Relaxed structures: amorphous Ni42Cu30P18Au10

A learned potential made each cell by melting and quenching, and DFT then relaxed it at 0 K.

A cell of the glass, with its volume free (10 Au, 30 Cu, 42 Ni and 18 P atoms), relaxed in r2SCAN:
100
Lattice="10.6664 0 0 0 10.6664 0 0 0 10.6664" pbc="T T T"
Cu 6.441 10.493 0.159
Ni 6.237 5.904 0.307
Cu 4.796 1.725 0.441
Ni 1.343 3.19 0.35
Cu 8.819 6.04 0.433
Au 7.499 2.158 0.62
Cu 0.66 7.479 0.59
P 0.299 5.085 0.777
Cu 7.055 8.13 0.79
Cu 2.286 0.891 1.007
Cu 0.144 9.851 1.018
Cu 4.738 7.613 1.503
Ni 2.5 9.094 1.481
P 3.137 3.11 1.577
Ni 9.373 3.928 1.63
P 7.327 4.562 1.639
Ni 4.427 4.92 1.632
Au 10.464 1.622 1.737
Cu 2.495 6.562 1.856
Ni 4.748 10.142 1.852
Au 8.315 10.271 1.978
Cu 9.044 7.864 2.31
Ni 5.972 3.113 2.63
Cu 0.157 6.288 2.661
Ni 3.968 1.591 2.848
Cu 1.015 3.909 2.829
Ni 6.286 6.012 2.847
P 6.101 0.874 2.981
Cu 8.264 2.094 3.186
Cu 6.353 8.71 3.191
P 2.825 10.397 3.174
Ni 8.743 5.385 3.504
Au 0.927 8.617 3.541
Ni 3.471 3.858 3.606
P 4.15 5.963 3.586
Ni 1.593 1.551 3.75
Ni 3.698 8.175 3.671
Cu 10.004 0.301 3.87
Ni 2.034 6.098 4.244
P 7.643 7.098 4.153
Ni 4.729 10.317 4.382
Ni 7.357 0.066 4.635
P 10.622 5.356 4.748
Au 7.228 3.865 4.827
Ni 5.436 1.929 4.863
Ni 9.684 7.404 4.863
Ni 5.609 6.855 5.013
P 0.162 2.256 5.224
Ni 1.624 3.944 5.312
P 9.286 9.537 5.448
Cu 2.396 10.176 5.462
Ni 8.722 1.925 5.64
P 3.635 2.935 5.567
Ni 4.004 5.131 5.726
P 4.539 8.659 5.739
Ni 7.434 8.445 5.837
Ni 2.707 7.627 5.873
Ni 8.047 5.959 6.185
Ni 0.05 0.317 6.262
Ni 9.987 3.985 6.265
Cu 0.626 8.604 6.383
P 6.756 1.322 6.474
Ni 1.903 1.851 6.493
Ni 0.712 6.173 6.589
Ni 5.822 10.036 6.74
Cu 4.098 0.985 6.849
P 6.033 5.45 6.79
Ni 5.627 3.209 6.965
Ni 8.318 10.579 7.087
Ni 5.473 7.482 7.344
Cu 7.952 3.73 7.479
Cu 9.198 7.852 7.497
Ni 3.27 3.635 7.622
P 1.773 0.058 7.724
Au 3.019 6.251 7.893
Cu 3.435 9.039 7.878
Cu 9.574 1.803 7.961
Au 0.895 3.485 8.376
Cu 10.373 9.919 8.446
Au 9.667 5.499 8.505
Cu 0.819 7.618 8.715
Au 7.072 9.166 8.738
Cu 6.973 1.685 8.768
Ni 5.274 4.886 8.763
Cu 7.308 6.548 8.807
P 4.731 2.516 8.879
Ni 4.838 0.169 9.072
Ni 2.725 1.593 9.103
Ni 5.183 7.803 9.708
Cu 7.497 4.254 9.777
Ni 1.926 9.876 9.755
Cu 8.777 0.364 9.932
Cu 0.452 1.15 9.881
Ni 1.713 5.477 9.943
Cu 9.602 3.084 10.006
Ni 3.556 3.784 10.204
Ni 2.831 7.628 10.178
Au 9.273 8.377 10.161
P 4.095 5.911 10.347
P 3.993 9.472 10.549

A cell of the glass, with its volume free (10 Au, 30 Cu, 42 Ni and 18 P atoms), relaxed in r2SCAN:
100
Lattice="10.6212 0 0 0 10.6212 0 0 0 10.6212" pbc="T T T"
P 1.718 0.85 0.367
Ni 3.552 2.059 0.647
Ni 5.663 3.297 0.627
Ni 3.478 10.162 0.708
Ni 5.272 8.473 0.811
Cu 5.779 0.681 0.921
Cu 10.124 0.765 1.013
P 2.036 6.056 1
Cu 7.929 10.079 1.013
Ni 7.945 1.885 1.118
Cu 7.641 7.701 1.098
Au 5.563 5.895 1.152
Ni 0.121 4.836 1.317
Cu 9.979 8.894 1.424
Ni 2.701 8.005 1.719
Ni 3.189 4.347 1.753
Ni 8.14 4.331 1.975
P 9.17 6.278 2
Cu 1.233 2.42 2.055
Ni 1.319 10.246 2.229
P 4.485 2.73 2.514
Ni 0.552 6.974 2.494
P 4.299 9.345 2.65
Ni 6.644 9.093 2.832
P 7.54 0.586 3.011
Ni 6.595 2.634 2.959
Cu 3.105 0.963 3.079
Au 9.567 2.467 3.188
Ni 7.208 6.299 3.153
Ni 4.983 7.346 3.23
Ni 9.56 10.459 3.286
Ni 5.423 0.436 3.525
Ni 8.935 7.99 3.497
Ni 5.195 4.685 3.568
P 0.4 8.863 3.634
Au 2.845 6.104 3.715
Cu 2.44 3.335 4.036
Au 0.299 4.728 3.959
Ni 2.595 8.908 3.992
P 7.4 4.351 4.086
Cu 1.014 1.242 4.374
Ni 4.64 2.366 4.726
P 6.856 7.823 4.657
Ni 0.768 7.253 4.981
Ni 4.991 8.975 5.048
Ni 7.49 9.872 5.04
Ni 7.024 1.713 5.178
P 4.104 4.371 5.448
Ni 5.097 6.423 5.64
Au 9.451 0.831 5.677
Ni 8.683 3.571 5.652
Ni 7.685 6.09 5.653
Au 2.999 0.191 5.763
P 5.464 0.348 5.783
Cu 9.228 8.093 5.948
Cu 0.699 9.517 5.923
Ni 6.244 4.088 5.972
Cu 0.435 3.19 6.123
Cu 2.037 5.198 6.08
Au 2.926 7.848 6.343
Cu 2.861 2.647 6.465
Au 10.117 5.637 6.467
Ni 6.806 8.188 6.922
Cu 1.002 1.023 7.072
P 7.343 2.599 7.156
Ni 5.168 2.049 7.261
Ni 4.848 9.643 7.432
Cu 7.069 0.289 7.487
P 6.404 6.048 7.461
Ni 4.479 4.691 7.622
Cu 9.162 9.793 7.653
Ni 9.305 2.086 7.892
Cu 8.26 4.468 8.109
P 2.774 6.157 8.165
Cu 8.678 6.959 8.177
Ni 4.684 7.264 8.207
Au 0.481 8.072 8.167
Ni 2.253 4.065 8.297
Cu 2.463 9.872 8.306
P 0.614 2.697 8.605
Ni 2.508 1.659 9.011
Au 10.59 5.081 9.124
Cu 0.209 0.286 9.226
Ni 6.702 2.263 9.234
Ni 4.721 0.615 9.341
P 4.414 2.88 9.25
Cu 6.206 4.887 9.423
Cu 6.647 9.647 9.517
Cu 8.482 0.639 9.647
Cu 6.705 7.262 9.58
P 4.364 9.05 9.553
Cu 9.007 8.739 9.818
Ni 2.813 7.39 9.944
Cu 3.769 5.028 10.071
Ni 9.825 2.82 10.321
P 7.817 3.668 10.527
Ni 8.535 5.73 10.523
Cu 1.292 9.191 10.527
Cu 1.671 3.571 10.601
Cu 0.119 7.077 10.617

A cell of the glass, with its volume free (10 Au, 30 Cu, 42 Ni and 18 P atoms), relaxed in r2SCAN:
100
Lattice="10.6464 0 0 0 10.6464 0 0 0 10.6464" pbc="T T T"
Ni 8.683 5.589 0.101
Ni 4.287 0.784 0.191
Ni 6.192 2.381 0.24
Ni 1.191 8.487 0.21
Ni 8.374 1.241 0.408
Cu 3.531 7.506 0.449
Ni 7.586 9.356 0.401
Cu 2.443 3.348 0.52
Cu 6.385 4.694 0.621
Cu 1.065 0.279 0.688
Ni 5.964 6.987 0.733
P 4.071 5.274 0.886
P 6.372 0.391 1.12
Ni 5.174 9.245 1.387
Ni 1.958 5.891 1.47
Cu 9.699 9.548 1.602
Cu 0.312 2.334 1.739
Ni 8.261 3.425 1.696
Ni 10.226 7.088 1.739
Ni 2.759 9.609 1.824
Ni 4.639 3.439 1.995
Cu 10.383 4.667 2.115
Au 2.88 1.474 2.311
P 1.556 7.902 2.328
Ni 7.726 5.919 2.405
Ni 5.261 5.676 2.814
P 6.096 7.767 2.791
Au 8.94 1.182 2.917
Ni 6.374 1.799 2.855
Ni 3.799 7.697 3.041
Ni 6.94 9.912 3.017
Cu 0.695 0.026 3.071
Au 2.128 3.97 3.182
P 6.681 3.964 3.165
Cu 4.407 10.34 3.495
P 9.434 6.225 3.703
Ni 0.983 6.301 3.716
Ni 10.229 8.352 3.781
Ni 8.857 4.096 3.982
Ni 7.82 7.699 4.171
Ni 1.937 8.85 4.2
P 8.728 9.749 4.298
Cu 4.301 2.286 4.362
Au 0.255 2.351 4.437
Cu 2.362 0.623 4.789
P 6.069 0.859 4.805
Au 4.012 4.828 4.94
Ni 6.911 5.382 4.895
Ni 5.393 7.226 4.854
Ni 6.774 2.925 5.238
P 3.771 8.524 5.172
Cu 0.165 10.012 5.447
Ni 6.806 9.589 5.574
Cu 8.569 0.924 5.7
Au 0.986 4.792 5.751
Cu 0.606 7.511 5.869
Cu 9.195 5.839 5.974
Ni 4.463 10.483 5.958
Cu 2.497 2.773 6.065
Cu 9.265 3.218 6.313
Cu 8.995 8.532 6.279
Cu 2.848 6.704 6.479
Ni 2.306 9.34 6.632
Cu 6.976 7.313 6.712
P 7.369 4.523 6.843
Cu 4.821 3.091 6.899
Ni 6.325 1.094 7.024
Au 0.303 1.294 7.02
Cu 5.291 5.616 6.953
P 2.77 0.778 7.102
Ni 4.668 8.148 7.163
Cu 3.053 4.611 7.663
P 6.135 9.634 7.654
Cu 0.727 3.565 8.145
Au 0.628 6.132 8.103
Cu 8.85 6.878 8.139
Au 0.125 8.908 8.072
Au 8.596 1.262 8.322
Ni 8.957 4.441 8.398
Ni 6.743 3.218 8.493
Ni 4.171 10.441 8.486
Ni 8.012 9.136 8.588
Cu 2.631 8.025 8.717
Ni 2.901 2.299 8.755
Ni 1.691 0.094 8.962
P 5.045 1.955 9.015
Ni 6.776 5.65 8.963
Cu 4.444 6.383 9.014
Ni 6.456 0.322 9.458
Cu 5.397 8.564 9.606
Ni 4.494 4.017 9.744
Cu 2.35 5.414 9.805
P 0.982 2.047 9.932
P 7.537 7.409 9.979
Cu 9.838 10.319 9.958
P 8.141 3.409 10.189
Ni 9.606 7.874 10.23
P 3.105 9.648 10.339
Ni 10.335 3.73 10.427
P 0.229 5.983 10.591

A cell of the glass, with its volume free (10 Au, 30 Cu, 42 Ni and 18 P atoms), relaxed in r2SCAN:
100
Lattice="10.6745 0 0 0 10.6745 0 0 0 10.6745" pbc="T T T"
Ni 5.936 3.64 0.265
Cu 1.423 3.825 0.271
Ni 4.952 5.944 0.287
P 8.083 3.747 0.425
P 7.91 7.833 0.409
Ni 2.437 6.187 0.468
Au 1.529 1.193 0.7
Ni 6.58 9.602 0.812
Ni 1.892 9.25 0.924
Ni 4.148 10.094 1.014
Ni 10.594 7.795 1.121
Cu 10.131 2.726 1.176
Ni 9.336 5.328 1.195
Cu 6.077 1.301 1.321
Cu 3.654 3.966 1.561
P 8.505 0.367 1.739
Ni 3.958 7.7 1.703
Ni 10.534 10.297 1.944
Ni 6.501 7.298 1.991
Ni 8.577 8.84 2.238
Ni 8 2.416 2.273
Ni 7.046 4.734 2.281
P 1.849 7.596 2.304
Au 3.605 1.471 2.42
Cu 0.707 5.543 2.394
P 5.063 5.711 2.445
P 5.316 9.112 2.648
Cu 1.374 3.096 2.706
Ni 2.975 5.815 3.068
Cu 2.946 9.608 3.235
Ni 6.867 10.579 3.198
Ni 5.822 2.555 3.4
Cu 9.754 4.058 3.385
Au 8.705 6.507 3.406
Cu 10.022 1.54 3.5
Cu 10.664 8.302 3.538
Ni 4.827 7.329 3.997
P 7.533 3.778 4.227
Au 3.519 3.464 4.258
Cu 7.111 8.35 4.259
Cu 9.075 9.987 4.339
Cu 0.98 10.5 4.348
Ni 5.671 4.948 4.434
Ni 1.363 4.743 4.641
Cu 2.108 7.589 4.642
P 5.748 0.929 4.834
Ni 7.799 1.657 4.751
Ni 4.979 9.64 4.814
Cu 3.3 0.882 4.877
Cu 10.46 6.33 5.189
Au 1.109 2.263 5.296
Ni 3.543 5.785 5.636
Cu 9.404 3.325 5.694
Ni 5.59 2.766 5.892
Cu 8.605 7.656 6.02
P 4.115 7.954 5.969
Cu 6.182 6.806 6.087
Au 0.23 8.754 6.144
Cu 7.211 10.141 6.097
Ni 2.752 9.604 6.193
Au 9.689 0.707 6.391
Ni 7.302 4.516 6.353
P 1.541 5.491 6.641
P 5.119 4.721 6.708
Cu 3.011 3.558 6.919
Au 4.003 1.082 7.355
Ni 2.587 7.304 7.447
Cu 1.367 0.768 7.452
Au 7.33 1.768 7.562
Cu 0.495 3.484 7.552
P 9.114 4.605 7.573
P 7.056 8.349 7.591
Ni 5.036 9.192 7.613
Ni 10.422 6.387 7.663
Ni 7.828 6.371 8.048
P 1.761 9.249 8.111
Cu 9.346 8.841 8.23
Cu 5.288 3.085 8.369
Ni 5.65 5.524 8.646
P 9.092 0.433 8.848
Ni 1.676 5.261 8.86
Ni 7.091 10.153 8.881
Cu 2.21 2.453 8.986
Ni 7.54 3.928 8.975
P 3.652 6.257 9.136
Ni 2.935 10.496 9.401
Cu 10.562 1.992 9.475
Ni 1.061 7.778 9.514
Ni 9.863 4.359 9.632
Ni 6.164 7.865 9.61
Cu 3.695 4.16 9.811
Ni 9.359 7.011 9.785
P 5.111 9.953 9.761
Cu 0.433 10.154 9.771
Cu 3.555 8.241 10.007
Au 4.297 1.784 10.341
Ni 8.14 1.594 10.494
Ni 7.285 5.815 10.564
P 0.355 5.914 10.609
Ni 8.908 9.756 10.62

A cell of the glass, with its volume free (10 Au, 30 Cu, 42 Ni and 18 P atoms), relaxed in r2SCAN:
100
Lattice="10.6819 0 0 0 10.6819 0 0 0 10.6819" pbc="T T T"
Cu 4.497 3.377 0.129
Au 2.225 4.686 0.131
Ni 8.423 10.399 0.088
Ni 10.475 2.281 0.162
Ni 9.217 8.031 0.562
Cu 4.753 8.392 0.653
Ni 6.955 1.557 0.829
Ni 9 5.539 0.776
Cu 0.571 6.62 0.813
Cu 4.413 5.983 0.907
P 4.761 1.264 1.111
Cu 6.91 6.895 1.063
Cu 2.262 2.345 1.278
Au 6.441 4.46 1.29
Cu 3.116 10.14 1.252
P 9.273 1.093 1.537
P 0.902 9.025 1.47
Ni 8.634 3.17 1.637
P 7.413 9.076 1.583
Cu 0.293 3.945 1.791
Ni 2.689 7.734 1.927
Ni 0.79 0.5 1.95
Ni 5.687 10.3 2.249
Ni 9.449 9.759 2.341
Cu 3.72 4.11 2.505
Ni 5.587 2.492 2.665
Cu 1.745 5.574 2.738
P 9.998 5.943 2.696
Ni 8.447 7.505 2.885
Cu 3.427 1.031 3.049
Au 5.322 7.584 3.059
Ni 7.996 5.191 3.191
Ni 0.389 7.803 3.244
Ni 7.738 1.209 3.28
Ni 10.151 2.076 3.349
Ni 2.13 9.649 3.432
Cu 1.797 2.973 3.684
P 8.347 3.199 3.942
Ni 7.287 9.384 3.916
P 0.854 0.664 4.205
P 5.618 0.975 4.219
Ni 10.303 4.385 4.221
Cu 3.341 6.56 4.205
Au 5.493 4.986 4.253
P 9.445 8.828 4.359
Ni 4.688 9.711 4.52
Ni 4.153 2.695 4.639
Ni 9.438 0.264 4.909
P 1.557 4.972 4.99
Ni 9.603 6.697 5.015
Ni 6.605 2.754 5.124
Ni 7.038 7.044 5.123
P 2.78 8.751 5.32
Ni 2.625 0.469 5.398
Ni 0.61 9.386 5.364
Ni 8.056 4.713 5.574
Ni 1.407 7.04 5.567
Ni 7.125 0.375 5.701
P 6.284 8.993 5.976
Cu 9.185 2.593 6.07
Ni 3.316 4.543 6.091
Ni 8.494 8.87 6.251
P 3.029 2.415 6.404
Ni 4.862 1.098 6.47
Cu 0.472 1.088 6.55
Au 4.577 6.713 6.557
Cu 10.64 4.78 6.713
P 8.401 6.357 6.883
Ni 4.28 9.303 6.914
Au 5.961 4.46 7.199
Cu 10.414 7.272 7.376
Cu 8.925 0.566 7.478
Cu 7.051 2.157 7.453
Ni 6.826 7.596 7.655
Au 1.631 9.039 7.68
Ni 2.53 0.967 7.92
Ni 2.04 3.559 8.004
Ni 8.495 4.391 8.048
Au 2.063 6.193 7.956
Ni 6.565 10.13 7.965
Cu 10.333 2.762 8.295
P 4.555 0.184 8.442
Cu 4.501 2.705 8.356
Au 9.133 9.005 8.744
Cu 4.112 5.079 9.003
Cu 4.747 7.608 8.989
Au 0.249 0.276 9.234
Cu 0.057 5.24 9.315
Cu 8.642 6.576 9.273
P 7.32 0.978 9.399
Cu 6.775 3.308 9.615
Cu 6.348 5.819 9.59
Cu 3.201 9.432 9.621
P 1.647 2.272 9.669
Cu 6.9 8.428 9.927
Ni 3.491 1.202 10.104
P 9.048 3.834 10.118
Ni 0.714 8.562 10.065
Cu 2.7 7.154 10.251
Ni 5.592 10.514 10.317

A cell of the glass, with its volume free (10 Au, 30 Cu, 42 Ni and 18 P atoms), relaxed in r2SCAN:
100
Lattice="10.6563 0 0 0 10.6563 0 0 0 10.6563" pbc="T T T"
Ni 6.975 7.683 0.422
Ni 5.524 1.54 0.537
Cu 3.317 4.412 0.527
Ni 4.675 8.626 0.49
P 8.632 9.132 0.475
Cu 10.014 1.806 0.56
Au 6.842 4.953 0.698
P 3.848 0.143 0.828
Cu 1 5.732 0.946
Cu 1.305 3.137 0.995
Ni 1.658 0.557 1.35
Au 9.621 4.167 1.521
Ni 7.869 0.801 1.617
Ni 3.485 2.18 1.743
Ni 10.157 10.116 1.661
P 6.922 2.773 1.79
Au 1.597 8.277 1.763
Au 3.863 6.504 2.05
Cu 9.851 7.437 1.993
Cu 5.6 10.191 2.192
Cu 5.006 4.053 2.312
P 5.891 7.982 2.37
Ni 7.583 6.623 2.525
Ni 7.897 9.102 2.5
Ni 10.324 2.045 2.934
P 1.851 1.824 3.117
Ni 5.439 1.752 3.095
Au 2.516 4.291 3.151
Ni 3.359 0.164 3.268
P 9.018 0.301 3.37
Cu 0.151 5.487 3.495
Ni 7.881 2.233 3.69
Ni 8.201 4.69 3.788
Cu 5.697 5.981 3.86
Ni 0.718 10.564 3.865
Ni 4.501 8.439 4.009
Cu 0.278 7.994 4.095
Cu 2.318 6.648 4.205
P 8.906 6.808 4.21
P 2.307 9.105 4.26
Ni 6.892 10.589 4.261
Cu 6.017 3.651 4.538
P 9.66 3.297 4.679
Ni 6.997 8.006 4.701
Ni 9.139 9.444 4.803
P 4.86 0.783 4.916
Ni 0.999 2.238 5.029
Cu 3.53 2.654 5.124
Ni 9.256 1.209 5.484
Cu 1.491 4.607 5.62
Au 4.031 5.148 5.654
Ni 9.58 5.252 5.748
Ni 2.633 0.244 5.755
P 5.113 7.332 5.926
Ni 3.048 8.137 6.047
Cu 6.916 5.631 6.088
Cu 7.857 3.357 6.176
Ni 0.663 9.375 6.197
Ni 5.182 9.698 6.187
P 7.5 9.758 6.185
Ni 6.599 1.235 6.281
Cu 0.804 6.915 6.338
Cu 8.99 7.665 6.35
P 0.478 0.893 6.689
Cu 5.456 3.336 6.802
Ni 10.293 3.063 6.861
Cu 4.183 1.35 7.346
Ni 6.733 7.878 7.279
Cu 2.171 2.781 7.358
Ni 9.324 10.254 7.388
P 0.214 4.968 7.586
P 3.412 9.748 7.591
Cu 2.611 5.983 7.677
Cu 8.642 6.014 7.984
P 10.404 8.378 8.02
Cu 8.388 1.854 8.058
Ni 4.377 7.851 8.102
Ni 6.941 10.303 8.173
Ni 1.908 0.385 8.287
Ni 1.867 8.382 8.254
Au 7.018 4.197 8.643
Au 4.097 4.143 8.747
Cu 5.991 1.801 8.825
Cu 0.159 1.908 8.902
Ni 0.483 6.474 9.036
Ni 8.446 8.414 9.019
P 6.065 8.54 9.275
Ni 4.589 10.447 9.318
Cu 9.578 3.904 9.395
Cu 1.516 4.182 9.424
Cu 5.512 6.211 9.549
Ni 9.047 0.162 9.812
Cu 3.027 2.035 9.885
P 0.63 0.099 10.146
Au 2.875 6.88 10.142
Ni 10.643 8.655 10.237
Ni 2.447 9.569 10.314
Ni 7.784 2.342 10.407
Au 9.103 6.275 10.506
Ni 6.759 10.181 10.57
